Relaxed surfaces of Mg4Rh7As6 (Im-3m)

Miller indices refer to the conventional cell with roughly a = 8.1 Å. A slab's termination, or an adsorbate's site, needn't be the most stable one. Unless it was free, the lattice is the bulk crystal's, which may come from another functional.

A (111) slab with C added as an adsorbate (As24CMg16Rh28), relaxed in RPBE with the first 35 atoms held:
69
Lattice="11.6024 0 0 5.8012 10.0479 0 0 0 22.9355" pbc="T T F"
Rh 11.602 6.699 6.373
Mg 0 0 6.845
As 3.899 2.251 6.763
As 7.704 2.251 6.763
As 5.801 5.546 6.763
Rh 2.923 0.047 7.218
Rh 8.679 0.047 7.218
Mg 5.801 0.069 7.211
Rh 1.503 2.508 7.218
Rh 10.1 2.508 7.218
Mg 2.96 4.989 7.211
Mg 8.642 4.989 7.211
Rh 4.381 7.493 7.218
Rh 7.222 7.493 7.218
As 11.602 4.503 7.314
As 9.701 7.796 7.314
As 13.504 7.796 7.314
Rh 5.801 3.349 8.288
As 11.602 2.108 9.166
As 7.627 8.994 9.166
As 15.578 8.994 9.166
Mg 2.901 1.675 9.472
Mg 8.702 1.675 9.472
Rh 10.152 4.187 9.472
Rh 13.053 4.187 9.472
Mg 5.801 6.699 9.472
Rh 8.702 6.699 9.472
Mg 11.602 6.699 9.472
Rh 14.503 6.699 9.472
Rh 10.152 9.211 9.472
Rh 13.053 9.211 9.472
As 5.801 1.241 9.779
As 3.976 4.403 9.779
As 7.627 4.403 9.779
Rh 0 0 10.657
As 13.416 5.65 11.484
As 9.793 5.654 11.477
As 11.601 8.794 11.484
Rh 7.233 0.881 11.824
Rh 8.693 3.332 11.822
Mg 11.598 3.451 11.849
Rh 4.38 5.823 11.824
Rh 7.232 5.863 11.822
Mg 8.788 8.319 11.849
Mg 14.429 8.331 11.834
Rh 4.319 0.827 11.868
Rh 2.876 3.326 11.868
Mg 5.859 3.383 11.95
As 9.778 1.05 12.144
As 1.841 1.063 12.097
As 5.798 7.943 12.144
Rh 11.617 6.707 13.011
As 4.125 2.382 13.903
As 7.746 2.275 14.04
Rh 10.243 2.552 14.046
Mg 8.801 5.081 14.045
As 5.843 5.571 14.04
Rh 7.332 7.594 14.046
Mg 14.404 5.106 14.067
Rh 15.911 7.545 14.063
Mg 11.624 9.921 14.067
Rh 14.49 10.007 14.063
Rh 2.856 0.079 14.284
Rh 1.496 2.433 14.284
As 13.518 7.805 14.538
Mg 17.289 9.982 14.535
As 11.589 4.496 14.605
As 9.688 7.789 14.605
C 1.848 1.067 15.493

A (111) slab with C added as an adsorbate (As24CMg16Rh28), relaxed in RPBE with the first 35 atoms held:
69
Lattice="11.6024 0 0 5.8012 10.0479 0 0 0 22.9355" pbc="T T F"
Rh 11.602 6.699 6.373
Mg 0 0 6.845
As 3.899 2.251 6.763
As 7.704 2.251 6.763
As 5.801 5.546 6.763
Rh 2.923 0.047 7.218
Rh 8.679 0.047 7.218
Mg 5.801 0.069 7.211
Rh 1.503 2.508 7.218
Rh 10.1 2.508 7.218
Mg 2.96 4.989 7.211
Mg 8.642 4.989 7.211
Rh 4.381 7.493 7.218
Rh 7.222 7.493 7.218
As 11.602 4.503 7.314
As 9.701 7.796 7.314
As 13.504 7.796 7.314
Rh 5.801 3.349 8.288
As 11.602 2.108 9.166
As 7.627 8.994 9.166
As 15.578 8.994 9.166
Mg 2.901 1.675 9.472
Mg 8.702 1.675 9.472
Rh 10.152 4.187 9.472
Rh 13.053 4.187 9.472
Mg 5.801 6.699 9.472
Rh 8.702 6.699 9.472
Mg 11.602 6.699 9.472
Rh 14.503 6.699 9.472
Rh 10.152 9.211 9.472
Rh 13.053 9.211 9.472
As 5.801 1.241 9.779
As 3.976 4.403 9.779
As 7.627 4.403 9.779
Rh 0 0 10.657
As 9.772 5.642 11.466
As 13.419 5.649 11.483
As 11.602 8.797 11.483
Rh 7.288 0.825 11.847
Rh 4.364 0.876 11.822
Rh 2.941 3.341 11.822
Rh 8.661 3.323 11.818
Mg 11.598 3.437 11.836
Rh 7.208 5.839 11.818
Rh 4.359 5.899 11.847
Mg 8.775 8.326 11.836
Mg 5.798 3.347 12.03
Mg 14.346 8.283 11.965
As 9.78 1.052 12.144
As 5.801 7.944 12.144
As 1.837 1.06 12.16
Rh 11.582 6.687 12.967
As 3.934 2.272 14.034
As 7.67 2.3 14.031
Mg 8.794 5.077 14.037
As 5.826 5.493 14.031
Rh 10.183 2.544 14.062
Rh 13.037 2.558 14.072
Mg 14.407 5.095 14.073
Rh 7.295 7.547 14.062
Mg 11.616 9.93 14.073
Rh 8.734 10.011 14.072
Rh 15.941 7.563 14.186
Rh 14.52 10.024 14.186
Mg 0.143 0.082 14.539
As 11.598 4.49 14.519
As 9.687 7.799 14.519
As 13.287 7.671 14.741
C 15.568 8.988 15.31

A (111) slab with C added as an adsorbate (As24CMg16Rh28), relaxed in RPBE with the first 47 atoms held:
69
Lattice="11.6024 0 0 5.8012 10.0479 0 0 0 22.9355" pbc="T T F"
As 11.602 4.486 5.875
As 9.686 7.805 5.875
As 13.519 7.805 5.875
Mg 0 0 5.971
Mg 8.78 5.069 6.343
Mg 14.424 5.069 6.343
Mg 11.602 9.957 6.343
As 3.927 2.267 6.425
As 7.676 2.267 6.425
Rh 10.187 2.541 6.358
Rh 13.018 2.541 6.358
As 5.801 5.514 6.425
Rh 7.294 7.552 6.358
Rh 15.911 7.552 6.358
Rh 8.709 10.003 6.358
Rh 14.496 10.003 6.358
Rh 11.602 6.699 7.383
As 1.825 1.054 8.288
As 9.777 1.054 8.288
As 5.801 7.94 8.288
Rh 4.351 0.837 8.595
Rh 7.251 0.837 8.595
Rh 2.901 3.349 8.595
Mg 5.801 3.349 8.595
Rh 8.702 3.349 8.595
Mg 11.602 3.349 8.595
Rh 4.351 5.861 8.595
Rh 7.251 5.861 8.595
Mg 8.702 8.373 8.595
Mg 14.503 8.373 8.595
As 9.777 5.645 8.901
As 13.428 5.645 8.901
As 11.602 8.806 8.901
Rh 0 0 9.779
As 5.801 1.241 10.657
As 3.976 4.403 10.657
As 7.627 4.403 10.657
Mg 2.901 1.675 10.963
Mg 8.702 1.675 10.963
Rh 10.152 4.187 10.963
Rh 13.053 4.187 10.963
Mg 5.801 6.699 10.963
Rh 8.702 6.699 10.963
Mg 11.602 6.699 10.963
Rh 14.503 6.699 10.963
Rh 10.152 9.211 10.963
Rh 13.053 9.211 10.963
As 11.616 2.105 11.278
As 7.626 8.994 11.301
As 15.587 8.984 11.278
Rh 5.774 3.365 12.128
As 11.614 4.542 13.101
As 9.712 7.79 13.115
As 13.476 7.767 13.101
Rh 2.943 0.04 13.243
Mg 5.813 0.124 13.24
Rh 1.5 2.525 13.236
Mg 2.971 4.983 13.218
Mg 8.6 4.952 13.24
Rh 4.365 7.487 13.236
Rh 7.238 7.479 13.243
Rh 8.696 0.026 13.311
Rh 10.126 2.504 13.311
As 3.887 2.258 13.657
As 5.79 5.553 13.657
Mg 5.947 9.964 13.705
As 7.47 2.386 13.872
Rh 11.59 6.706 14.106
C 9.76 1.064 14.41
